Relaxed structures: Im-3m Nb(110) on Fm-3m NaCl(100)

6 cells of Nb(110) on 3 of NaCl(100), with [1-1-1] along [001]; the film is strained by +3.2% and −2.7% in the plane and −0.2% along its normal. The learned potential PET-MAD placed the film on the substrate, for up to three pairs of terminations. DFT then relaxed up to 6 Å on each side of the interface, with the rest of the substrate held and the rest of the film rigid, and the same atoms of each slab alone.

The interface (Cl21Na21Nb30), relaxed in r2SCAN+rVV10:
72
Lattice="3.9255 3.9255 0 -7.8509 3.9255 0 0 0 43.2" pbc="T T F"
Cl -1.96 1.96 7.152
Cl -5.885 5.886 7.152
Cl -1.96 5.886 7.152
Na -7.848 3.925 7.258
Na -3.922 3.925 7.258
Na 0.003 3.925 7.258
Na -1.952 1.968 9.965
Cl -7.848 3.925 9.996
Cl -3.923 3.925 9.996
Cl 0.003 3.925 9.996
Na -5.877 5.893 9.965
Na -1.952 5.893 9.965
Na 0 0 12.764
Cl -1.963 1.963 12.764
Cl 1.963 1.963 12.764
Na -3.925 3.925 12.764
Na 0 3.925 12.764
Cl -1.963 5.888 12.764
Cl 0 0 15.539
Na -1.963 1.963 15.539
Na 1.963 1.963 15.539
Cl -3.925 3.925 15.539
Cl 0 3.925 15.539
Na -1.963 5.888 15.539
Na 0 0 18.315
Cl -1.963 1.963 18.315
Cl 1.963 1.963 18.315
Na -3.925 3.925 18.315
Na 0 3.925 18.315
Cl -1.963 5.888 18.315
Na -1.947 1.968 21.093
Cl -7.844 3.926 21.097
Cl -3.926 3.92 21.086
Cl 0.013 3.932 21.086
Na -5.881 5.889 21.087
Na -1.965 5.884 21.094
Na -3.898 3.91 23.829
Na -0.003 3.941 23.83
Cl -1.924 1.964 23.899
Na -7.839 3.927 23.869
Cl -5.874 5.889 23.911
Cl -1.978 5.887 23.9
Nb -5.867 5.893 26.708
Nb -2.605 5.198 26.849
Nb -1.283 2.667 26.856
Nb -4.536 3.351 27.02
Nb 0.653 4.51 27.018
Nb -7.83 3.929 27.125
Nb 0.349 2.289 29.138
Nb -4.227 5.573 29.139
Nb -2.904 2.955 29.175
Nb -6.177 3.609 29.215
Nb 2.299 4.253 29.216
Nb -0.975 4.908 29.175
Nb -1.282 2.624 31.531
Nb -4.553 3.278 31.531
Nb -7.825 3.932 31.531
Nb 0.681 4.586 31.531
Nb -2.591 5.241 31.531
Nb -5.862 5.895 31.531
Nb 0.353 2.298 33.871
Nb -2.919 2.953 33.871
Nb -6.19 3.607 33.871
Nb 2.315 4.261 33.871
Nb -0.956 4.915 33.871
Nb -4.227 5.57 33.871
Nb -1.286 2.627 36.091
Nb -4.558 3.282 36.091
Nb -7.829 3.936 36.091
Nb 0.676 4.59 36.091
Nb -2.595 5.244 36.091
Nb -5.866 5.899 36.091

The strained slab of Im-3m Nb(110) alone (Nb30), relaxed in r2SCAN+rVV10:
30
Lattice="3.9255 3.9255 0 -7.8509 3.9255 0 0 0 22.4" pbc="T T F"
Nb -1.278 2.621 6.642
Nb -4.549 3.275 6.642
Nb -7.82 3.929 6.642
Nb 0.685 4.584 6.642
Nb -2.586 5.238 6.642
Nb -5.857 5.892 6.642
Nb 0.362 2.292 8.862
Nb -2.91 2.946 8.862
Nb -6.181 3.6 8.862
Nb 2.324 4.254 8.862
Nb -0.947 4.909 8.862
Nb -4.218 5.563 8.862
Nb -1.273 2.617 11.198
Nb -4.544 3.271 11.198
Nb -7.815 3.925 11.198
Nb 0.69 4.579 11.198
Nb -2.581 5.234 11.198
Nb -5.852 5.888 11.198
Nb 0.362 2.292 13.538
Nb -2.909 2.946 13.538
Nb -6.18 3.6 13.538
Nb 2.325 4.254 13.538
Nb -0.946 4.909 13.538
Nb -4.218 5.563 13.538
Nb -1.277 2.621 15.758
Nb -4.548 3.275 15.758
Nb -7.819 3.929 15.758
Nb 0.686 4.583 15.758
Nb -2.585 5.238 15.758
Nb -5.857 5.892 15.758
